Relaxed surfaces of Mg3CdS4 (P-43m)

Miller indices refer to the conventional cell with roughly a = 5.8 Å. A slab's termination, or an adsorbate's site, needn't be the most stable one. Unless it was free, the lattice is the bulk crystal's, which may come from another functional.

A (110) slab (3 Cd, 9 Mg and 12 S atoms), relaxed in r2SCAN with the first 8 atoms held:
24
Lattice="5.7138 0 0 0 8.0806 0 0 0 24.5352" pbc="T T F"
Cd 0 0 11.23
S 4.247 2.075 11.23
Mg 0 4.04 11.23
S 4.247 6.006 11.23
S 1.467 4.04 13.196
S 1.467 0 13.305
Mg 2.857 2.02 13.25
Mg 2.857 6.06 13.25
S 4.177 1.959 7.11
S 4.177 6.121 7.11
Mg 5.417 0 7.552
Cd 5.359 4.04 7.589
S 1.488 0 9.162
Mg 2.877 2.02 9.156
Mg 2.877 6.06 9.156
S 1.49 4.04 9.279
Mg 0.011 0 15.322
S 4.271 1.977 15.256
S 4.271 6.103 15.256
Cd 0.059 4.04 15.358
Mg 2.542 2.003 16.934
Mg 2.542 6.078 16.934
S 1.356 0 17.337
S 1.46 4.04 17.456

A (210) slab (10 Cd, 30 Mg and 40 S atoms), relaxed in r2SCAN:
80
Lattice="11.4276 0 0 0 12.7765 0 0 0 27.1565" pbc="T T F"
S 10.272 5.719 7.657
S 3.638 5.64 7.794
Mg 4.005 11.495 7.759
S 6.357 12.176 7.791
S 1.78 12.345 7.763
Mg 1.17 5.377 8.062
Mg 7.894 1.026 8.665
Cd 5.158 7.295 8.736
Cd 10.784 7.802 8.763
S 7.139 3.253 8.894
Mg 2.687 1.332 9.024
S 9.829 9.946 9.038
S 4.277 9.599 9.237
S 1.485 3.322 9.34
Mg 8.666 5.036 9.462
Mg 0.127 11.588 9.5
Mg 5.811 11.398 10.006
Mg 3.071 5.037 10.077
S 9.847 0.572 10.191
S 7.194 7.005 10.207
S 1.4 6.98 10.356
S 4.346 0.585 10.6
Mg 8.534 9.039 10.884
Cd 5.921 2.622 10.968
Mg 2.749 8.956 11.022
Cd 11.199 2.551 11.058
S 1.431 10.947 11.529
S 9.859 4.603 11.61
S 7.246 10.878 11.834
S 4.454 4.492 11.903
Mg 8.677 0.034 12.32
Mg 11.419 6.367 12.287
Mg 5.869 6.454 12.254
Mg 2.857 12.737 12.421
S 9.92 8.254 12.777
S 1.425 1.868 12.939
S 4.275 8.242 12.854
S 7.241 1.894 13.044
Cd 11.353 10.236 13.441
Mg 8.55 3.898 13.542
Mg 2.836 3.767 13.614
Cd 5.639 10.206 13.716
S 1.527 5.772 14.113
S 7.139 5.798 14.218
S 9.989 12.2 14.303
S 4.206 12.188 14.379
Mg 8.57 7.705 14.736
Mg 2.963 7.632 14.837
Mg 0.155 1.212 14.903
Mg 5.705 1.299 14.869
S 10.168 3.174 15.253
S 1.532 9.565 15.322
S 4.145 3.063 15.546
S 7.145 9.495 15.627
Cd 5.485 5.114 16.099
Mg 8.463 11.486 16.134
Cd 0.207 5.044 16.189
Mg 2.821 11.403 16.273
S 10.06 7.081 16.557
S 7.114 0.686 16.801
S 1.48 0.661 16.949
S 4.133 7.094 16.965
Mg 8.785 2.629 17.08
Mg 0.097 9.044 17.15
Mg 2.952 2.63 17.695
Mg 5.841 8.854 17.656
S 7.199 4.344 17.816
S 9.991 10.843 17.92
Mg 8.401 6.334 18.133
S 4.116 10.497 18.118
S 1.425 4.413 18.262
Cd 10.872 0.371 18.42
Cd 5.071 12.64 18.393
Mg 2.18 6.639 18.491
Mg 6.883 2.288 19.095
S 9.352 2.025 19.362
S 7.494 8.097 19.394
S 0.643 8.267 19.366
Mg 9.719 8.947 19.398
S 4.558 1.946 19.5

A (331) slab (8 Cd, 24 Mg and 32 S atoms), relaxed in r2SCAN with the first 32 atoms held:
64
Lattice="8.0806 0 0 4.0403 17.6112 0 0 0 23.9278" pbc="T T F"
S 2.075 2.28 9.847
S 6.006 2.28 9.847
S 8.081 11.173 9.812
S 4.04 11.148 9.918
Mg 4.04 3.708 10.184
Cd 8.081 3.708 10.184
Mg 6.06 12.513 10.184
Mg 10.101 12.513 10.184
S 8.081 16.734 11.123
S 2.075 7.841 11.158
S 6.006 7.841 11.158
S 4.04 16.709 11.229
Mg 2.02 0.463 11.494
Mg 6.06 0.463 11.494
Mg 4.04 9.269 11.494
Cd 8.081 9.269 11.494
S 4.04 4.685 12.433
S 8.081 4.66 12.539
S 6.006 13.403 12.469
S 10.155 13.403 12.469
Mg 2.02 6.025 12.805
Mg 6.06 6.025 12.805
Mg 4.04 14.83 12.805
Cd 8.081 14.83 12.805
S 4.04 10.246 13.744
S 1.966 1.353 13.78
S 6.115 1.353 13.78
S 8.081 10.221 13.85
Cd 4.04 2.781 14.116
Mg 8.081 2.781 14.116
Mg 6.06 11.586 14.116
Mg 10.101 11.586 14.116
S 8.081 0.047 7.082
S 6.129 8.688 7.149
S 10.033 8.688 7.149
S 8.081 17.54 7.202
Mg 2.029 0.944 7.816
Mg 6.051 0.944 7.816
Cd 4.04 9.672 7.84
Mg 8.081 9.773 7.832
Cd 4.04 15.578 8.498
S 8.081 5.53 8.552
S 6.117 14.262 8.61
S 10.044 14.262 8.61
Mg 8.081 15.598 8.643
S 4.04 5.519 8.675
Mg 2.022 6.781 8.66
Mg 6.059 6.781 8.66
Cd 4.04 8.143 14.911
Mg 8.081 8.145 14.905
Mg 6.059 16.934 14.916
Mg 10.102 16.934 14.916
S 4.04 15.706 15.223
S 1.97 6.839 15.251
S 6.111 6.839 15.251
S 8.081 15.767 15.414
Mg 2.015 4.644 16.296
Mg 6.065 4.644 16.296
Cd 4.04 13.426 16.295
Mg 8.081 13.522 16.284
S 8.081 3.469 16.475
S 6.133 12.232 16.489
S 10.028 12.232 16.489
S 4.04 3.517 16.599

A (221) slab (12 Cd, 36 Mg and 48 S atoms), relaxed in r2SCAN with the first 36 atoms held:
96
Lattice="12.7765 0 0 -5.1106 15.3318 0 0 0 25.8076" pbc="T T F"
S 9.634 3.211 10.999
S 7.079 10.877 10.999
S 8.322 7.033 11.102
S 5.767 14.699 11.102
Mg 11.499 1.704 11.514
Mg 10.221 5.536 11.514
Mg 8.944 9.369 11.514
Mg 7.666 13.202 11.514
S 7.01 0.15 11.977
S 5.698 4.086 11.977
S 4.455 7.816 11.977
S 3.142 11.752 11.977
Cd 7.666 2.555 12.466
Mg 6.388 6.388 12.466
Cd 5.111 10.221 12.466
Mg 3.833 14.054 12.466
S 1.968 4.915 12.904
S -0.587 12.581 12.904
S 3.211 1.07 13.007
S 0.656 8.736 13.007
Mg 3.833 3.407 13.418
Mg 2.555 7.24 13.418
Mg 1.278 11.073 13.418
Mg 0 14.906 13.418
S 12.12 1.853 13.882
S 10.808 5.79 13.882
S 9.565 9.519 13.882
S 8.253 13.456 13.882
Mg 1.278 0.426 14.371
Cd 0 4.259 14.371
Mg -1.278 8.092 14.371
Cd -2.555 11.925 14.371
S 7.079 6.618 14.808
S 4.523 14.284 14.808
S 8.322 2.774 14.911
S 5.767 10.44 14.911
S 6.968 15.112 6.761
S 10.838 3.601 7.087
S 8.275 11.296 7.063
Mg -0.405 1.893 7.58
Mg -4.32 13.58 7.577
Mg 6.116 10.62 7.921
Mg 8.721 2.835 7.983
S 8.176 0.592 8.087
S 6.938 4.361 8.058
S 5.659 8.32 8.05
S 4.377 12.127 8.116
Cd 5.015 14.475 8.323
Cd 7.177 6.624 8.78
S 4.462 1.461 8.998
S 1.996 9.212 9.011
S 0.624 13.009 9.126
S 3.269 5.328 9.151
Mg 8.99 11.19 9.236
Mg 11.365 4.105 9.256
Mg 5.063 3.759 9.441
Mg 3.772 7.661 9.385
Mg 2.484 11.536 9.407
Mg 1.227 15.3 9.453
S 0.475 2.447 9.927
S -3.283 13.654 9.923
S -0.596 6.083 10.28
Cd 0.081 8.547 10.252
S -1.954 10.095 10.268
Cd 2.642 0.871 10.433
Mg 1.464 4.75 10.465
Mg -1.123 12.399 10.479
Mg 10.181 1.307 15.309
Mg 8.942 5.052 15.314
Mg 7.662 8.953 15.322
Mg 6.38 12.778 15.318
Cd 4.99 5.914 15.743
S 4.433 3.584 15.753
Mg 3.722 9.765 15.769
Cd 2.447 13.605 15.772
S 0.586 15.117 15.756
S 3.089 7.485 15.942
S 1.85 11.206 15.943
Mg 6.225 2.069 16.5
S 1.783 0.591 16.756
Mg 1.035 6.621 16.775
S -0.667 8.297 16.845
Mg -0.303 10.657 16.781
S 0.829 4.296 17.055
S -1.863 12.394 17.055
Mg 2.901 2.66 17.392
Mg -1.188 14.95 17.397
S 10.553 1.475 17.736
Mg 11.349 3.68 17.662
S 9.493 5.15 17.718
Cd 9.811 7.524 17.678
S 8.134 9.248 17.712
Mg 8.747 11.535 17.666
S 6.782 12.816 17.731
Cd 7.253 15.201 17.657
S 4.764 1.594 18.555

A (110) slab (6 Cd, 18 Mg and 24 S atoms), relaxed in r2SCAN:
48
Lattice="8.0806 0 0 0 11.4276 0 0 0 26.6098" pbc="T T F"
S 0 9.911 7.044
S 4.04 10.002 7.182
Mg 2.023 8.952 7.666
Mg 6.057 8.952 7.666
Cd 0 0.195 8.948
Mg 4.04 0.154 9.061
S 2.078 1.533 9.171
S 6.002 1.533 9.171
S 2.071 7.068 9.255
S 6.01 7.068 9.255
Mg 4.04 5.798 9.739
Cd 0 5.833 9.823
S 4.04 9.903 11.081
Mg 2.022 2.662 11.236
Mg 6.059 2.662 11.236
S 0 9.908 11.156
Mg 2.014 8.571 11.328
Mg 6.067 8.571 11.328
S 4.04 4.105 11.368
S 0 4.09 11.509
Mg 0 11.315 13.134
Cd 4.04 11.321 13.155
S 1.964 1.36 13.342
S 6.117 1.36 13.342
S 1.964 7.073 13.268
S 6.117 7.073 13.268
Mg 0 5.601 13.476
Cd 4.04 5.608 13.455
S 0 9.804 15.101
S 4.04 9.819 15.241
Mg 2.014 2.857 15.281
Mg 6.067 2.857 15.281
Mg 2.022 8.376 15.374
Mg 6.059 8.376 15.374
S 0 4.194 15.454
S 4.04 4.189 15.529
Cd 0 0.119 16.787
Mg 4.04 0.084 16.87
S 2.071 1.354 17.355
S 6.01 1.354 17.355
S 2.078 7.247 17.439
S 6.002 7.247 17.439
Mg 4.04 5.868 17.549
Cd 0 5.909 17.662
Mg 2.023 3.238 18.944
Mg 6.057 3.238 18.944
S 4.04 4.288 19.428
S 0 4.197 19.565
